Relaxed surfaces of Na5Al32Ge4 (P-4m2)

Miller indices refer to the conventional cell with roughly a = 4.0 Å, c = 45.3 Å. A slab's termination, or an adsorbate's site, needn't be the most stable one. Unless it was free, the lattice is the bulk crystal's, which may come from another functional.

A (115) slab (128 Al, 16 Ge and 20 Na atoms), relaxed in r2SCAN+rVV10 with the first 68 atoms held:
164
Lattice="5.6746 0 0 2.8373 47.4461 0 0 0 25.5694" pbc="T T F"
Al 5.675 2.329 10.782
Al 2.837 2.423 10.812
Ge 4.256 16.624 10.801
Na 5.675 40.246 10.77
Al 2.837 31.117 10.883
Al 5.675 31.108 10.88
Na 1.419 17.646 11.122
Al 1.419 8.459 11.216
Al 4.256 8.473 11.221
Al 2.837 22.667 11.208
Al 5.675 22.665 11.208
Al 4.256 37.233 11.312
Al 7.093 37.233 11.312
Na 2.837 42.356 11.431
Al 1.419 0.033 11.549
Al 4.256 0.033 11.549
Al 4.256 28.807 11.645
Al 7.093 28.793 11.641
Al 2.837 14.601 11.654
Al 5.675 14.599 11.654
Na 4.256 19.62 11.74
Al 5.675 6.149 11.979
Al 2.837 6.158 11.982
Al 5.675 34.842 12.05
Ge 1.419 20.642 12.061
Al 2.837 34.937 12.08
Na 5.675 44.465 12.092
Al 1.419 12.193 12.386
Al 4.256 12.303 12.421
Al 2.837 26.493 12.407
Al 5.675 26.49 12.406
Ge 2.837 45.44 12.397
Al 1.419 3.846 12.744
Al 4.256 3.846 12.744
Al 4.256 32.571 12.825
Al 7.093 32.572 12.825
Al 4.256 24.115 13.149
Al 2.837 9.924 13.162
Al 5.675 9.927 13.163
Al 7.093 24.225 13.183
Ge 5.675 38.424 13.172
Al 2.837 1.481 13.49
Al 5.675 1.575 13.519
Ge 1.419 15.775 13.509
Na 2.837 39.398 13.477
Al 2.837 30.259 13.587
Al 5.675 30.268 13.59
Na 4.256 16.797 13.829
Al 1.419 7.624 13.928
Al 4.256 7.611 13.924
Al 2.837 21.817 13.915
Al 5.675 21.819 13.916
Al 4.256 36.385 14.02
Al 7.093 36.385 14.02
Na 5.675 41.508 14.138
Al 4.256 27.945 14.349
Al 4.256 46.63 14.257
Al 7.093 46.63 14.257
Al 2.837 13.75 14.361
Al 5.675 13.752 14.362
Na 1.419 18.772 14.448
Al 7.093 27.958 14.353
Al 2.837 5.301 14.687
Al 5.675 5.31 14.69
Ge 4.256 19.794 14.768
Al 2.837 33.994 14.757
Al 5.675 34.088 14.787
Na 2.837 43.617 14.799
Na 2.838 39.681 6.369
Al 4.268 34.1 7.474
Al 7.083 34.099 7.469
Ge 5.674 39.744 7.505
Al 2.826 11.462 7.801
Al 5.685 11.461 7.8
Al 4.246 25.703 7.829
Al 7.087 25.745 7.794
Ge 1.417 17.139 7.943
Na 4.253 18.2 7.963
Al 2.849 3.099 8.141
Al 5.679 3.141 8.104
Al 2.836 31.81 8.156
Al 5.676 31.828 8.182
Na 5.683 42.727 8.408
Al 1.416 9.199 8.531
Al 4.255 9.175 8.486
Al 2.797 23.484 8.542
Al 5.703 23.483 8.546
Al 4.244 38.057 8.672
Al 7.104 38.062 8.676
Na 1.414 20.36 8.805
Al 1.399 0.88 8.865
Al 4.288 0.881 8.859
Al 4.259 29.6 8.927
Al 7.092 29.592 8.924
Al 2.856 15.402 8.971
Al 5.653 15.403 8.972
Ge 4.25 21.45 9.217
Al 2.838 35.707 9.234
Al 2.832 6.968 9.264
Al 5.675 6.958 9.258
Na 2.842 45.399 9.283
Al 5.673 35.754 9.368
Ge 5.68 46.265 9.546
Al 4.257 13.065 9.556
Al 2.844 27.335 9.643
Al 5.666 27.34 9.637
Al 1.422 13.112 9.704
Al 1.422 4.71 9.968
Al 4.253 4.707 9.975
Al 4.249 33.397 10.129
Al 7.102 33.394 10.118
Al 2.847 10.759 10.462
Al 5.664 10.755 10.455
Al 4.258 25.042 10.49
Al 7.09 24.977 10.486
Ge 2.838 39.271 10.509
Al 1.416 11.44 15.083
Al 4.257 11.375 15.08
Al 2.847 25.659 15.108
Al 5.665 25.663 15.115
Ge 5.674 44.592 15.061
Al 4.249 3.021 15.441
Al 1.428 3.024 15.452
Al 4.253 31.711 15.595
Al 7.097 31.707 15.602
Al 2.843 9.083 15.926
Al 5.666 9.077 15.93
Al 1.422 23.306 15.865
Al 4.257 23.353 16.014
Ge 2.842 37.598 16.023
Al 5.672 0.664 16.201
Al 2.837 0.711 16.336
Al 2.832 29.449 16.306
Al 5.675 29.459 16.312
Na 5.678 38.465 16.287
Ge 4.25 14.967 16.353
Al 1.418 6.825 16.645
Al 4.26 6.818 16.642
Al 2.857 21.016 16.599
Al 5.654 21.014 16.596
Al 4.288 35.537 16.711
Al 7.073 35.537 16.704
Na 1.415 16.057 16.765
Al 4.267 45.803 16.893
Al 7.082 45.806 16.897
Al 2.797 12.933 17.028
Al 5.702 12.933 17.023
Al 7.09 27.219 17.04
Al 4.255 27.243 17.083
Na 2.849 41.143 17.162
Al 2.836 4.607 17.412
Al 5.676 4.589 17.388
Al 2.848 33.318 17.428
Al 5.679 33.277 17.465
Na 4.254 18.218 17.608
Ge 1.419 19.278 17.625
Al 4.246 10.713 17.74
Al 1.412 10.672 17.775
Al 2.826 24.956 17.768
Al 5.686 24.957 17.77
Al 1.408 2.318 18.1
Al 4.267 2.317 18.095
Ge 2.837 44.123 18.067
Na 5.675 44.192 19.207

A (114) slab (128 Al, 16 Ge and 20 Na atoms), relaxed in r2SCAN+rVV10 with the first 68 atoms held:
164
Lattice="5.6746 0 0 0 46.6763 0 0 0 27.5756" pbc="T T F"
Al 1.419 1.672 11.682
Al 4.256 1.672 11.682
Al 0 7.812 11.758
Al 2.837 7.803 11.756
Al 4.256 13.86 11.812
Al 1.419 13.972 11.84
Al 1.419 25.806 11.881
Al 4.256 25.918 11.909
Na 2.837 43.227 11.86
Al 0 31.965 11.963
Al 2.837 31.975 11.965
Al 1.419 38.106 12.039
Al 4.256 38.106 12.039
Na 0 45.371 12.398
Ge 2.837 46.362 12.646
Al 1.419 5.548 12.653
Al 4.256 5.548 12.653
Al 0 11.64 12.718
Al 2.837 11.643 12.719
Ge 4.256 17.501 12.725
Al 0 23.556 12.78
Al 2.837 23.558 12.78
Al 1.419 29.699 12.857
Al 4.256 29.713 12.86
Al 0 35.762 12.914
Al 2.837 35.858 12.938
Na 1.419 18.54 12.985
Al 0 3.23 13.535
Na 4.256 20.548 13.488
Al 2.837 3.326 13.559
Al 1.419 9.375 13.613
Al 4.256 9.389 13.616
Al 0 15.529 13.693
Al 2.837 15.531 13.693
Ge 1.419 21.586 13.749
Al 0 27.444 13.754
Al 2.837 27.448 13.755
Al 1.419 33.54 13.82
Al 4.256 33.54 13.82
Ge 0 39.402 13.827
Na 2.837 40.393 14.075
Al 1.419 0.982 14.434
Al 4.256 0.982 14.434
Al 0 7.113 14.508
Al 2.837 7.122 14.51
Al 1.419 13.17 14.564
Al 4.256 13.282 14.592
Al 4.256 25.116 14.633
Na 0 42.537 14.613
Al 1.419 25.228 14.661
Al 0 31.285 14.717
Al 2.837 31.276 14.715
Al 1.419 37.416 14.791
Al 4.256 37.416 14.791
Na 2.837 44.681 15.15
Al 1.419 4.858 15.405
Al 4.256 4.858 15.405
Ge 0 45.672 15.398
Al 0 10.953 15.471
Al 2.837 10.95 15.47
Ge 1.419 16.811 15.477
Al 0 22.868 15.532
Al 2.837 22.866 15.532
Al 1.419 29.023 15.613
Al 4.256 29.009 15.609
Na 4.256 17.85 15.737
Al 2.837 35.072 15.666
Al 0 35.168 15.69
Al 2.835 36.936 7.478
Al 5.667 37.104 7.472
Ge 5.662 39.766 7.632
Na 2.834 41.077 7.855
Al 1.417 10.671 8.176
Al 4.256 10.658 8.176
Al 1.394 34.777 8.326
Al 4.277 34.779 8.331
Na 5.673 44.062 8.908
Al 1.442 2.481 9.007
Al 4.228 2.486 9.004
Al 2.843 8.45 9.021
Al 5.667 8.448 9.025
Al 1.423 14.765 9.093
Al 4.254 14.563 9.156
Al 2.839 32.549 9.185
Al 5.67 32.574 9.213
Al 1.462 38.646 9.333
Al 4.202 38.643 9.341
Ge 1.41 17.459 9.361
Na 2.836 46.226 9.527
Na 4.259 18.873 9.71
Ge 5.672 0.41 9.752
Al 1.418 6.222 9.885
Al 4.248 6.22 9.873
Al 0.014 12.37 9.924
Al 2.827 12.359 9.923
Al 2.834 24.343 10.102
Al 5.671 24.341 10.099
Al 1.423 30.353 10.109
Al 4.252 30.353 10.118
Al 2.835 36.363 10.18
Al 5.671 36.462 10.225
Na 1.414 21.319 10.488
Al 5.671 4.046 10.721
Al 2.837 3.975 10.831
Al 1.416 10.073 10.893
Al 4.257 10.075 10.872
Ge 4.252 22.255 10.877
Al 2.874 16.217 10.98
Al 5.636 16.209 10.991
Al 0.003 28.091 10.977
Al 2.833 28.106 10.988
Ge 2.837 40.097 11.022
Na 0 41.062 10.991
Al 1.416 34.18 11.071
Al 4.253 34.19 11.075
Al 2.84 2.586 16.255
Al 0.001 2.684 16.301
Al 1.418 8.662 16.417
Al 4.258 8.654 16.427
Na 1.418 19.87 16.43
Al 2.874 14.883 16.467
Al 5.637 14.886 16.466
Ge 4.254 20.876 16.508
Al 0.002 26.784 16.507
Al 2.842 26.772 16.503
Al 1.417 32.886 16.602
Al 4.259 32.867 16.588
Ge 2.842 38.681 16.706
Na 0.006 39.526 16.971
Al 1.387 0.376 17.122
Al 4.303 0.38 17.117
Al 2.837 6.439 17.268
Al 0.002 6.463 17.305
Al 1.418 12.618 17.285
Al 4.259 12.519 17.404
Al 1.422 24.461 17.357
Al 4.26 24.576 17.386
Al 2.844 30.609 17.464
Al 5.668 30.611 17.47
Al 1.425 36.59 17.493
Al 4.259 36.591 17.492
Na 2.853 41.793 17.473
Al 1.44 4.243 18.161
Al 4.243 4.233 18.157
Al 0.019 10.303 18.164
Al 2.817 10.322 18.164
Al 2.889 22.248 18.218
Al 5.629 22.244 18.226
Ge 4.257 16.216 18.363
Al 1.422 28.379 18.367
Al 4.254 28.391 18.4
Na 0.009 44.668 18.643
Na 1.42 17.11 18.771
Ge 2.855 45.934 18.831
Al 2.841 1.91 19.014
Al 0.009 2.063 18.988
Al 0.016 14.123 19.115
Al 2.824 14.123 19.115
Al 0.028 26.144 19.246
Al 2.811 26.14 19.241
Na 4.254 19.58 19.5
Ge 1.427 21.032 19.855
Al 1.426 23.729 20.092
Al 4.262 23.956 20.068

A (113) slab (128 Al, 16 Ge and 20 Na atoms), relaxed in r2SCAN+rVV10 with the first 59 atoms held:
164
Lattice="5.6746 0 0 2.8373 46.0687 0 0 0 25.8757" pbc="T T F"
Al 1.419 6.931 11.049
Al 4.256 6.932 11.05
Na 1.419 21.954 10.987
Na 2.837 0.076 11.204
Ge 4.256 23.007 11.185
Al 4.256 38.871 11.28
Al 7.093 38.871 11.28
Ge 5.675 1.079 11.393
Al 2.837 16.957 11.491
Al 5.675 16.959 11.491
Al 2.837 32.746 11.572
Al 5.675 32.737 11.57
Al 1.419 10.823 11.781
Al 4.256 10.809 11.778
Al 7.093 26.583 11.857
Al 4.256 26.696 11.878
Al 2.837 4.67 12.068
Al 5.675 4.768 12.086
Al 5.675 36.583 12.293
Al 2.837 36.68 12.312
Al 4.256 14.654 12.501
Al 1.419 14.768 12.523
Al 4.256 30.542 12.601
Al 7.093 30.528 12.599
Al 2.837 8.605 12.808
Al 5.675 8.614 12.809
Al 2.837 24.393 12.889
Al 5.675 24.391 12.888
Ge 5.675 40.271 12.987
Al 1.419 2.48 13.1
Al 4.256 2.48 13.1
Ge 4.256 18.344 13.195
Na 2.837 41.275 13.176
Al 4.256 34.419 13.33
Al 7.093 34.419 13.33
Na 1.419 19.396 13.393
Al 2.837 12.496 13.539
Al 5.675 12.492 13.538
Al 2.837 28.334 13.63
Al 5.675 28.331 13.629
Na 5.675 43.448 13.584
Al 1.419 6.408 13.838
Al 4.256 6.407 13.838
Na 4.256 21.43 13.775
Ge 1.419 22.483 13.973
Na 2.837 45.62 13.992
Al 4.256 38.346 14.068
Al 7.093 38.346 14.068
Ge 2.837 0.555 14.181
Al 2.837 16.435 14.28
Al 5.675 16.433 14.279
Al 2.837 32.212 14.359
Al 5.675 32.222 14.361
Al 1.419 10.285 14.567
Al 4.256 10.299 14.569
Al 4.256 26.059 14.645
Al 7.093 26.172 14.667
Al 5.675 4.146 14.856
Al 2.837 4.243 14.875
Na 2.837 40.863 6.131
Na 1.413 19.144 6.462
Ge 5.674 40.961 7.215
Ge 4.248 18.955 7.392
Al 1.398 3.591 7.58
Al 4.269 3.585 7.579
Na 5.675 44.078 7.736
Al 4.273 35.329 7.818
Al 7.088 35.329 7.819
Na 4.254 23.036 7.913
Al 2.848 13.442 8.021
Al 5.668 13.437 8.018
Ge 7.095 24.606 8.109
Al 2.847 29.275 8.086
Al 5.675 29.269 8.09
Na 5.667 0.718 8.287
Al 1.41 7.407 8.321
Al 4.278 7.393 8.32
Ge 2.828 1.538 8.47
Al 4.243 39.38 8.533
Al 7.107 39.381 8.534
Al 2.816 17.444 8.75
Al 5.685 17.455 8.751
Al 2.841 33.152 8.779
Al 5.674 33.17 8.804
Al 7.102 27.068 8.936
Al 1.413 11.253 8.965
Al 4.261 11.282 9.007
Al 4.258 27.139 9.132
Al 2.84 5.248 9.224
Al 5.677 5.172 9.337
Al 2.841 37.118 9.385
Al 5.677 37.188 9.496
Al 1.413 15.196 9.598
Al 4.257 15.251 9.736
Al 4.257 31.005 9.771
Al 7.096 31.016 9.754
Al 2.838 9.146 9.978
Al 5.672 9.141 9.983
Al 2.87 24.94 10.15
Al 5.646 24.943 10.149
Ge 2.839 40.791 10.224
Al 1.454 2.966 10.298
Al 4.217 2.968 10.292
Na 5.677 41.74 10.271
Ge 1.413 18.88 10.425
Na 4.252 19.96 10.358
Al 4.251 34.935 10.543
Al 7.103 34.935 10.542
Na 2.834 43.925 10.657
Al 2.826 13.016 10.754
Al 5.685 13.012 10.753
Al 2.814 28.816 10.847
Al 5.697 28.818 10.849
Al 2.832 36.072 15.061
Al 5.68 36.119 15.058
Al 1.419 14.143 15.259
Al 4.253 14.201 15.256
Al 4.255 30.008 15.389
Al 7.09 30.02 15.375
Al 2.837 8.084 15.596
Al 5.673 8.091 15.574
Al 2.865 23.833 15.66
Al 5.647 23.833 15.663
Al 1.46 1.954 15.858
Al 4.213 1.955 15.862
Ge 2.824 39.751 15.911
Ge 1.421 17.826 16.131
Na 5.662 40.719 16.104
Al 4.249 33.893 16.162
Al 7.101 33.883 16.17
Al 2.827 11.968 16.366
Al 5.683 11.963 16.37
Na 4.257 18.861 16.423
Al 2.841 27.834 16.462
Al 5.669 27.837 16.46
Al 1.404 5.88 16.662
Al 4.272 5.884 16.67
Al 4.281 37.786 16.821
Al 7.051 37.796 16.823
Na 1.417 20.92 16.885
Ge 4.255 21.974 16.881
Na 2.851 43.933 16.864
Al 2.873 15.882 17.015
Al 5.637 15.877 17.015
Al 2.83 31.734 17.142
Al 5.681 31.751 17.157
Al 1.421 9.793 17.345
Al 7.094 25.59 17.285
Al 4.246 9.801 17.352
Al 4.252 25.675 17.419
Ge 5.678 0.862 17.6
Al 5.678 3.574 17.625
Al 2.838 3.781 17.57
Al 5.671 35.629 17.83
Al 2.836 35.673 17.788
Al 4.253 13.726 18.033
Al 1.415 13.763 17.985
Al 4.257 29.6 18.126
Al 7.091 29.588 18.113
Al 5.676 7.648 18.332
Al 2.837 7.651 18.329
Al 2.832 23.581 18.464
Al 5.674 23.586 18.468
Na 2.84 0.821 18.603
